Relaxed structures from a DFT study of SiH3(NMe2) adsorbed on hydroxylated wurtzite ZnO(10-10), with 3.0 terminal OH, 3.0 bridging OH and 3.0 H2O per nm²

They can include metastable forms and reference structures, such as a clean host or a free molecule. Learned potentials proposed many of the starting structures, and made any amorphous part.

A slab (C2H41NO80SiZn64), relaxed in r2SCAN+rVV10 with the first 88 atoms held:
189
Lattice="12.9027 0 0 0 10.3924 0 0 0 35" pbc="T T F"
H 1.854 4.167 5.003
H 8.318 4.17 5.008
H 1.847 9.373 5
H 8.319 9.37 5.009
H 6.069 4.037 5.57
H 12.515 4.037 5.569
H 6.075 9.238 5.571
H 12.517 9.236 5.568
O 1.286 4.003 5.761
O 5.088 4.026 5.765
O 7.744 4.007 5.762
O 11.533 4.026 5.764
O 1.282 9.206 5.76
O 5.092 9.226 5.764
O 7.747 9.205 5.763
O 11.533 9.224 5.76
H 4.942 3.122 6.176
H 11.389 3.121 6.174
H 4.946 8.321 6.171
H 11.388 8.32 6.169
H 1.544 2.453 6.562
H 7.999 2.456 6.565
H 1.546 7.647 6.561
H 8.002 7.651 6.565
O 4.84 1.925 7.349
O 11.291 1.925 7.347
Zn 1.596 5.087 7.326
Zn 8.048 5.091 7.327
O 4.841 7.121 7.347
O 11.292 7.121 7.347
Zn 1.595 10.286 7.326
Zn 8.048 10.287 7.33
Zn 4.858 0.016 7.388
Zn 11.307 0.016 7.384
O 1.598 1.899 7.387
O 8.049 1.902 7.389
Zn 4.857 5.213 7.388
Zn 11.308 5.212 7.388
O 1.599 7.095 7.386
O 8.051 7.097 7.39
Zn 3.285 2.573 8.286
Zn 6.37 2.577 8.334
Zn 9.738 2.574 8.288
Zn 12.822 2.575 8.333
O 3.223 4.545 8.29
O 9.675 4.546 8.292
Zn 3.287 7.769 8.285
Zn 6.372 7.772 8.333
Zn 9.739 7.77 8.288
Zn 12.823 7.772 8.332
O 3.223 9.742 8.289
O 9.676 9.742 8.292
O 0.008 4.541 8.365
O 6.46 4.542 8.366
O 0.007 9.737 8.365
O 6.46 9.737 8.367
O 3.217 1.942 10.145
O 9.669 1.943 10.146
O 3.217 7.139 10.144
O 9.669 7.139 10.147
O 0 1.941 10.18
O 6.451 1.942 10.181
Zn 0.002 5.164 10.217
Zn 3.221 5.161 10.169
Zn 6.453 5.164 10.218
Zn 9.673 5.161 10.171
O 0 7.138 10.18
O 6.451 7.138 10.181
Zn 0.001 10.359 10.217
Zn 3.221 10.357 10.169
Zn 6.452 10.36 10.218
Zn 9.673 10.357 10.171
Zn 1.617 2.58 11.08
Zn 4.825 2.575 11.082
Zn 8.068 2.58 11.08
Zn 11.278 2.576 11.082
O 1.624 4.546 11.136
O 4.824 4.545 11.131
O 8.075 4.546 11.136
O 11.277 4.545 11.132
Zn 1.617 7.777 11.079
Zn 4.826 7.771 11.081
Zn 8.068 7.777 11.08
Zn 11.279 7.772 11.082
O 1.623 9.742 11.136
O 4.824 9.74 11.131
O 8.075 9.743 11.136
O 11.276 9.74 11.132
O 8.049 7.151 12.937
O 11.287 7.153 12.945
O 1.612 1.963 12.955
O 4.833 1.962 12.959
O 8.045 1.964 12.951
O 11.291 1.961 12.954
Zn 1.626 5.196 12.991
Zn 4.837 5.175 12.995
Zn 8.046 5.184 12.993
Zn 11.287 5.184 12.979
O 4.823 7.149 12.96
O 1.629 7.166 12.968
Zn 1.627 10.383 12.991
Zn 4.83 10.38 12.984
Zn 8.054 10.39 12.986
Zn 11.283 10.383 12.978
Zn 0.001 2.578 13.895
Zn 3.222 2.607 13.89
Zn 6.444 2.575 13.924
Zn 9.663 2.58 13.873
O 6.449 4.549 13.935
O 0.007 4.554 13.907
O 9.673 4.55 13.893
Zn 6.444 7.78 13.889
Zn 9.656 7.781 13.859
Zn 12.9 7.788 13.862
O 3.224 9.725 13.914
O 0.001 9.763 13.91
O 6.448 9.759 13.914
O 9.669 9.754 13.901
O 3.217 4.583 13.96
Zn 3.24 7.749 13.959
O 3.219 1.944 15.724
O 9.661 1.961 15.723
Zn 9.733 5.186 15.734
Zn 12.82 5.185 15.749
O 9.663 7.148 15.699
O 6.464 7.168 15.731
O 12.869 7.153 15.728
Zn 9.733 10.387 15.749
Zn 12.807 0.013 15.758
O 6.454 1.935 15.79
O 12.882 1.982 15.78
Zn 3.34 5.203 15.832
Zn 6.37 5.209 15.804
Zn 3.323 10.367 15.752
Zn 6.385 10.352 15.784
O 3.228 7.171 15.867
Zn 11.244 7.84 16.638
Zn 1.623 2.468 16.73
Zn 4.83 2.618 16.699
Zn 11.254 2.643 16.696
O 1.598 4.505 16.706
O 8.075 4.511 16.687
O 11.282 4.557 16.733
Zn 1.561 7.754 16.674
O 1.596 9.747 16.654
O 8.074 9.687 16.691
O 11.279 9.743 16.727
Zn 8.064 2.509 16.758
O 4.855 4.511 16.754
Zn 8.056 7.661 16.756
O 4.839 9.732 16.752
Zn 4.903 7.804 16.872
H 8.162 5.086 17.5
H 8.118 10.235 17.516
H 1.646 10.274 17.494
H 1.553 4.917 17.583
H 11.188 5.719 17.834
H 4.728 0.513 17.874
H 11.182 0.553 17.909
O 1.914 1.43 18.33
O 4.59 1.412 18.321
O 8.389 1.43 18.325
O 11.033 1.455 18.322
H 5.277 5.942 18.252
O 8.455 6.601 18.315
O 11.102 6.625 18.29
O 1.089 6.914 18.438
H 3.611 1.438 18.511
H 10.047 1.464 18.509
H 10.133 6.662 18.547
O 5.449 6.874 18.468
H 0.158 6.881 18.712
H 2.96 8.252 18.677
H 7.68 6.674 18.888
H 1.311 1.589 19.061
H 7.814 1.598 19.077
H 2.876 5.784 19.549
Si 2.434 7.206 19.609
H 4.779 7.264 19.87
H 4.265 9.56 20.022
N 4.098 7.561 20.637
H 1.584 7.618 20.76
C 4.308 8.98 20.944
H 5.281 9.137 21.414
H 4.16 5.669 21.532
H 3.526 9.333 21.621
C 4.257 6.714 21.821
H 5.237 6.865 22.282
H 3.482 6.953 22.553
